Relaxed structures: R-3 CaSnO3(10-14) on Pm-3m SrTiO3(110)

1 cell of CaSnO3(10-14) on 2 of SrTiO3(110), with [1-210] along [1-10]; the film is strained by +0.3% and −4.1% in the plane and +1.8% along its normal. The learned potential PET-MAD placed the film on the substrate, for up to three pairs of terminations. DFT then relaxed up to 6 Å on each side of the interface, with the rest of the substrate held and the rest of the film rigid, and the same atoms of each slab alone.

The interface (14 Ca, 84 O, 14 Sn, 14 Sr and 14 Ti atoms), relaxed in r2SCAN+rVV10:
140
Lattice="0 5.5182 0 -7.804 0 0 0 0 53.76" pbc="T T F"
O -5.85 4.438 6.901
O -1.948 4.438 6.901
O -7.802 2.602 7.807
O -3.9 2.602 7.807
Ti -5.852 3.034 7.93
Ti -1.95 3.034 7.93
Sr -7.802 0.075 7.983
Sr -3.901 0.075 7.983
O -5.852 1.203 9.22
O -1.95 1.203 9.22
O -5.854 3.964 9.48
O -1.952 3.964 9.48
Ti -5.851 0.065 10.707
Ti -1.949 0.065 10.707
O -3.902 5.502 10.715
O 0 5.502 10.715
Sr -7.803 2.793 10.754
Sr -3.901 2.793 10.754
O -5.853 1.38 12.1
O -1.951 1.38 12.1
O -5.853 4.139 12.1
O -1.951 4.139 12.1
Sr -3.902 0 13.48
Sr 0 0 13.48
Ti -5.853 2.759 13.48
O -3.902 2.759 13.48
Ti -1.951 2.759 13.48
O 0 2.759 13.48
O -5.853 1.38 14.859
O -1.951 1.38 14.859
O -5.853 4.139 14.859
O -1.951 4.139 14.859
Ti -5.853 0 16.239
O -3.902 0 16.239
Ti -1.951 0 16.239
O 0 0 16.239
Sr -3.902 2.759 16.239
Sr 0 2.759 16.239
O -5.853 1.38 17.618
O -1.951 1.38 17.618
O -5.853 4.139 17.618
O -1.951 4.139 17.618
Sr -3.902 0 18.998
Sr 0 0 18.998
Ti -5.853 2.759 18.998
O -3.902 2.759 18.998
Ti -1.951 2.759 18.998
O 0 2.759 18.998
O -5.882 4.194 20.314
O -1.929 4.164 20.313
O -2.001 1.401 20.421
O -5.809 1.438 20.459
Ti -5.816 0.027 21.735
O -0.001 0.087 21.716
Sr -3.83 2.748 21.743
Sr -0.053 2.732 21.682
O -3.921 5.397 21.768
Ti -1.923 5.49 21.8
O -1.854 3.949 22.978
O -6.043 3.976 22.961
O -5.77 1.14 23.35
O -2.03 1.191 23.258
O -3.954 2.878 24.335
Ti -5.815 2.883 24.36
Sr -7.739 5.478 24.417
O -0.033 2.448 24.571
Ti -1.891 2.778 24.58
Sr -3.806 5.452 24.585
O -1.732 4.334 25.537
O -6.045 4.026 25.75
O -2.495 1.677 26.186
O -7.731 0.56 26.912
O -3.674 4.653 27.185
Sn -1.77 5.469 27.321
Ca -7.374 2.745 27.357
Ca -5.707 5.429 27.64
Sn -3.247 2.766 27.875
O -5.142 2.064 28.021
O -1.416 3.683 28.263
O -2.373 1.111 28.862
O -6.491 4.185 29.268
O -7.249 1.559 29.86
O -3.622 3.316 29.887
Sn -5.487 2.608 30.157
Ca -1.353 2.628 30.401
Ca -3.087 5.374 30.67
Sn -6.87 5.362 30.904
O -5.04 0.836 31.09
O -0.94 4.693 31.236
O -5.936 3.74 31.841
O -2.155 1.491 32.256
O -7.157 0.54 32.886
O -3.051 4.383 32.959
Sn -1.229 5.375 33.218
Ca -4.987 5.385 33.433
Ca -6.671 2.608 33.695
Sn -2.625 2.615 33.91
O -4.502 1.934 34.242
O -0.804 3.607 34.17
O -1.701 0.981 34.872
O -5.724 4.25 35.286
O -2.922 3.3 35.916
O -6.619 1.623 35.99
Sn -4.798 2.616 36.249
Ca -0.751 2.626 36.463
Ca -2.436 5.367 36.726
Sn -6.194 5.375 36.94
O -4.372 0.848 37.2
O -0.267 4.693 37.273
O -5.269 3.74 37.902
O -1.488 1.491 38.317
O -6.49 0.54 38.947
O -2.384 4.383 39.021
Sn -0.562 5.375 39.28
Ca -4.32 5.385 39.494
Ca -6.004 2.608 39.757
Sn -1.958 2.615 39.971
O -0.137 3.607 40.231
O -3.835 1.934 40.304
O -1.034 0.981 40.933
O -5.057 4.25 41.348
O -2.259 3.303 41.956
O -5.943 1.616 42.073
Sn -4.128 2.623 42.315
Ca -0.078 2.643 42.501
Ca -1.769 5.364 42.753
Sn -5.526 5.368 43.031
O -3.712 0.859 43.299
O -7.394 4.691 43.344
O -4.624 3.742 43.961
O -0.854 1.47 44.248
O -1.777 4.359 44.954
O -5.812 0.475 45.134
Sn -7.774 5.364 45.348
Ca -3.503 0.08 45.543
Ca -5.447 2.627 45.742
Sn -1.386 2.567 45.902
O -3.314 2.236 46.305
O -7.41 3.576 46.25
O -0.723 0.913 46.86

The strained slab of R-3 CaSnO3(10-14) alone (14 Ca, 42 O and 14 Sn atoms), relaxed in r2SCAN+rVV10:
70
Lattice="0 5.5182 0 -7.804 0 0 0 0 33.6" pbc="T T F"
O -2.468 1.56 6.545
O -7.684 0.245 7.106
O -3.575 4.423 7.149
Sn -1.806 5.431 7.503
Ca -5.543 5.367 7.64
Ca -7.49 2.401 7.849
Sn -3.213 2.638 8.051
O -5.178 2.005 8.253
O -1.408 3.642 8.442
O -2.334 1.007 9.151
O -6.366 4.259 9.432
O -3.602 3.306 10.049
O -7.279 1.623 10.092
Sn -5.468 2.632 10.359
Ca -1.417 2.634 10.643
Ca -3.113 5.352 10.902
Sn -6.863 5.378 11.079
O -5.052 0.867 11.312
O -0.926 4.698 11.436
O -5.937 3.747 12.044
O -2.156 1.498 12.458
O -7.157 0.548 13.088
O -3.051 4.39 13.162
Sn -1.229 5.383 13.421
Ca -4.987 5.392 13.635
Ca -6.671 2.615 13.898
Sn -2.625 2.623 14.112
O -4.502 1.941 14.445
O -0.804 3.615 14.373
O -1.701 0.988 15.074
O -5.724 4.257 15.489
O -2.922 3.307 16.119
O -6.62 1.631 16.193
Sn -4.798 2.624 16.452
Ca -0.752 2.633 16.666
Ca -2.436 5.375 16.929
Sn -6.194 5.382 17.143
O -4.373 0.856 17.403
O -0.267 4.7 17.476
O -5.27 3.747 18.105
O -1.489 1.498 18.52
O -6.49 0.548 19.15
O -2.384 4.39 19.224
Sn -0.562 5.383 19.483
Ca -4.32 5.392 19.697
Ca -6.004 2.615 19.959
Sn -1.959 2.623 20.174
O -0.138 3.615 20.434
O -3.835 1.941 20.506
O -1.034 0.988 21.136
O -5.057 4.257 21.55
O -2.259 3.311 22.158
O -5.943 1.624 22.276
Sn -4.128 2.63 22.517
Ca -0.079 2.651 22.704
Ca -1.769 5.372 22.956
Sn -5.526 5.376 23.233
O -3.713 0.866 23.502
O -7.394 4.699 23.547
O -4.624 3.75 24.164
O -0.855 1.478 24.451
O -1.778 4.366 25.156
O -5.812 0.483 25.336
Sn -7.774 5.371 25.55
Ca -3.504 0.088 25.745
Ca -5.448 2.634 25.945
Sn -1.386 2.575 26.105
O -3.315 2.244 26.508
O -7.411 3.583 26.453
O -0.723 0.921 27.062
